Relaxed structures from a DFT study of the reaction Zn(CH3)2(g) + H* → ZnCH3* + CH4(g) (exchange with a surface group; the molecule's C atom bonds to the surface group's H atom, and the rest of the molecule stays on the surface) at a surface P atom on H-covered GaP(001)-2×2

They can include metastable forms and reference structures, such as a clean host or a free molecule. Learned potentials proposed many of the starting structures, and made any amorphous part.

A slab (C2Ga24H22P32Zn), relaxed in r2SCAN+rVV10 with the first 28 atoms held:
81
Lattice="10.8736 0 0 0 10.8736 0 0 0 25" pbc="T T F"
H 0.59 0.59 6
H 6.027 0.59 6
H 2.128 2.128 6
H 7.565 2.128 6
H 4.846 4.846 6
H 10.283 4.846 6
H 0.59 6.027 6
H 6.027 6.027 6
H 2.128 7.565 6
H 7.565 7.565 6
H 4.846 10.283 6
H 10.283 10.283 6
P 1.359 1.359 6.929
P 6.796 1.359 6.929
P 4.078 4.078 6.929
P 9.514 4.078 6.929
P 1.359 6.796 6.929
P 6.796 6.796 6.929
P 4.078 9.514 6.929
P 9.514 9.514 6.929
Ga 2.718 0 8.288
Ga 8.155 0 8.288
Ga 0 2.718 8.288
Ga 5.437 2.718 8.288
Ga 2.718 5.437 8.288
Ga 8.155 5.437 8.288
Ga 0 8.155 8.288
Ga 5.437 8.155 8.288
P 9.465 1.433 9.65
P 6.866 4.031 9.641
P 1.353 4.111 9.642
P 9.551 6.787 9.65
P 1.431 9.466 9.642
P 6.788 9.547 9.642
P 4.113 1.349 9.65
P 4.027 6.871 9.651
Ga 0.032 0.026 10.842
Ga 5.467 5.463 10.842
Ga 2.771 2.775 10.898
Ga 8.21 8.215 10.898
Ga 5.469 0.016 11.123
Ga 0.04 5.461 11.122
Ga 8.203 2.784 11.164
Ga 2.77 8.224 11.169
P 1.396 1.387 12.14
P 6.833 6.827 12.139
P 4.13 4.126 12.172
P 9.567 9.566 12.172
P 6.829 1.392 12.566
P 9.567 4.128 12.594
P 1.395 6.841 12.577
P 4.123 9.564 12.611
Ga 2.679 0.257 13.743
Ga 0.103 2.538 13.713
Ga 5.265 2.805 13.727
Ga 2.951 5.408 13.721
Ga 8.139 5.696 13.719
Ga 5.556 7.983 13.719
Ga 10.709 8.269 13.739
Ga 8.402 10.861 13.722
P 2.025 3.482 14.838
P 6.235 4.718 14.837
P 7.477 8.922 14.846
P 0.749 10.209 14.866
P 10.05 0.905 15.147
P 4.664 6.285 15.117
P 9.045 7.35 15.147
P 3.598 1.919 15.156
H 3.811 9.411 15.942
H 1.68 3.819 16.168
H 6.556 4.423 16.182
H 7.144 9.255 16.182
H 1.081 9.906 16.203
H 2.674 8.413 16.85
C 3.616 8.966 16.925
Zn 5.019 7.719 17.419
H 7.323 6.649 17.615
H 3.474 9.787 17.632
C 6.449 6.739 18.268
H 6.119 5.725 18.515
H 6.778 7.216 19.193

A slab (C2Ga24H22P32Zn), relaxed in r2SCAN+rVV10 with the first 28 atoms held:
81
Lattice="10.8736 0 0 0 10.8736 0 0 0 25" pbc="T T F"
H 0.59 0.59 6
H 6.027 0.59 6
H 2.128 2.128 6
H 7.565 2.128 6
H 4.846 4.846 6
H 10.283 4.846 6
H 0.59 6.027 6
H 6.027 6.027 6
H 2.128 7.565 6
H 7.565 7.565 6
H 4.846 10.283 6
H 10.283 10.283 6
P 1.359 1.359 6.929
P 6.796 1.359 6.929
P 4.078 4.078 6.929
P 9.514 4.078 6.929
P 1.359 6.796 6.929
P 6.796 6.796 6.929
P 4.078 9.514 6.929
P 9.514 9.514 6.929
Ga 2.718 0 8.288
Ga 8.155 0 8.288
Ga 0 2.718 8.288
Ga 5.437 2.718 8.288
Ga 2.718 5.437 8.288
Ga 8.155 5.437 8.288
Ga 0 8.155 8.288
Ga 5.437 8.155 8.288
P 9.464 1.435 9.648
P 6.868 4.031 9.64
P 1.353 4.111 9.644
P 4.027 6.87 9.649
P 1.43 9.466 9.641
P 6.79 9.547 9.642
P 4.113 1.35 9.651
P 9.552 6.785 9.653
Ga 0.032 0.027 10.839
Ga 5.465 5.46 10.84
Ga 2.77 2.775 10.902
Ga 8.208 8.212 10.9
Ga 5.475 0.02 11.122
Ga 0.036 5.456 11.127
Ga 8.209 2.789 11.164
Ga 2.766 8.217 11.164
P 1.386 1.393 12.141
P 6.824 6.828 12.139
P 4.128 4.129 12.174
P 9.566 9.568 12.17
P 6.839 1.401 12.564
P 9.567 4.124 12.609
P 1.401 6.826 12.579
P 4.123 9.56 12.594
Ga 8.413 -0.001 13.723
Ga 2.694 0.258 13.714
Ga 0.118 2.541 13.743
Ga 5.277 2.816 13.721
Ga 2.97 5.408 13.744
Ga 8.116 5.687 13.719
Ga 5.531 7.973 13.718
Ga 10.728 8.272 13.72
P 7.44 8.956 14.821
P 2.052 3.465 14.855
P 6.202 4.75 14.859
P 0.774 10.193 14.853
P 3.624 1.897 15.135
P 9.01 7.392 15.105
P 10.072 0.885 15.164
P 4.633 6.324 15.161
H 9.886 4.28 16.008
H 1.715 3.766 16.19
H 6.538 4.426 16.195
H 7.119 9.262 16.163
H 1.106 9.863 16.187
H 0.172 5.318 16.84
C 10.106 4.768 16.964
Zn 8.715 6.03 17.454
H 10.271 3.98 17.702
H 6.36 6.954 17.76
C 7.298 7.015 18.321
H 7.56 8.073 18.407
H 7.104 6.642 19.329

A slab (CGa24H18P32Zn), relaxed in r2SCAN+rVV10 with the first 28 atoms held:
76
Lattice="10.8736 0 0 0 10.8736 0 0 0 25" pbc="T T F"
H 0.59 0.59 6
H 6.027 0.59 6
H 2.128 2.128 6
H 7.565 2.128 6
H 4.846 4.846 6
H 10.283 4.846 6
H 0.59 6.027 6
H 6.027 6.027 6
H 2.128 7.565 6
H 7.565 7.565 6
H 4.846 10.283 6
H 10.283 10.283 6
P 1.359 1.359 6.929
P 6.796 1.359 6.929
P 4.078 4.078 6.929
P 9.514 4.078 6.929
P 1.359 6.796 6.929
P 6.796 6.796 6.929
P 4.078 9.514 6.929
P 9.514 9.514 6.929
Ga 2.718 0 8.288
Ga 8.155 0 8.288
Ga 0 2.718 8.288
Ga 5.437 2.718 8.288
Ga 2.718 5.437 8.288
Ga 8.155 5.437 8.288
Ga 0 8.155 8.288
Ga 5.437 8.155 8.288
P 9.466 1.432 9.649
P 6.869 4.029 9.64
P 1.351 4.112 9.642
P 4.027 6.871 9.649
P 1.432 9.465 9.641
P 6.788 9.549 9.642
P 4.113 1.351 9.652
P 9.55 6.787 9.652
Ga 0.032 0.023 10.84
Ga 5.467 5.461 10.838
Ga 2.77 2.778 10.899
Ga 8.207 8.215 10.899
Ga 5.474 0.021 11.124
Ga 0.037 5.458 11.124
Ga 8.207 2.783 11.164
Ga 2.769 8.221 11.167
P 1.394 1.388 12.139
P 6.826 6.828 12.134
P 4.129 4.131 12.169
P 9.568 9.563 12.173
P 6.837 1.395 12.571
P 9.565 4.124 12.6
P 1.398 6.833 12.576
P 4.127 9.562 12.604
Ga 2.691 0.259 13.725
Ga 0.111 2.537 13.719
Ga 5.285 2.834 13.72
Ga 2.976 5.422 13.731
Ga 8.11 5.681 13.712
Ga 5.546 7.971 13.722
Ga 10.707 8.254 13.733
Ga 8.41 10.858 13.727
P 2.036 3.484 14.836
P 7.471 8.92 14.835
P 6.241 4.717 14.89
P 0.768 10.189 14.855
P 3.612 1.92 15.137
P 9.032 7.341 15.137
P 10.071 0.889 15.156
P 4.65 6.311 15.154
H 1.693 3.808 16.169
H 7.13 9.247 16.169
H 1.106 9.868 16.19
Zn 6.558 4.439 17.089
C 6.803 4.229 18.972
H 7.073 3.197 19.205
H 7.6 4.884 19.327
H 5.886 4.476 19.507
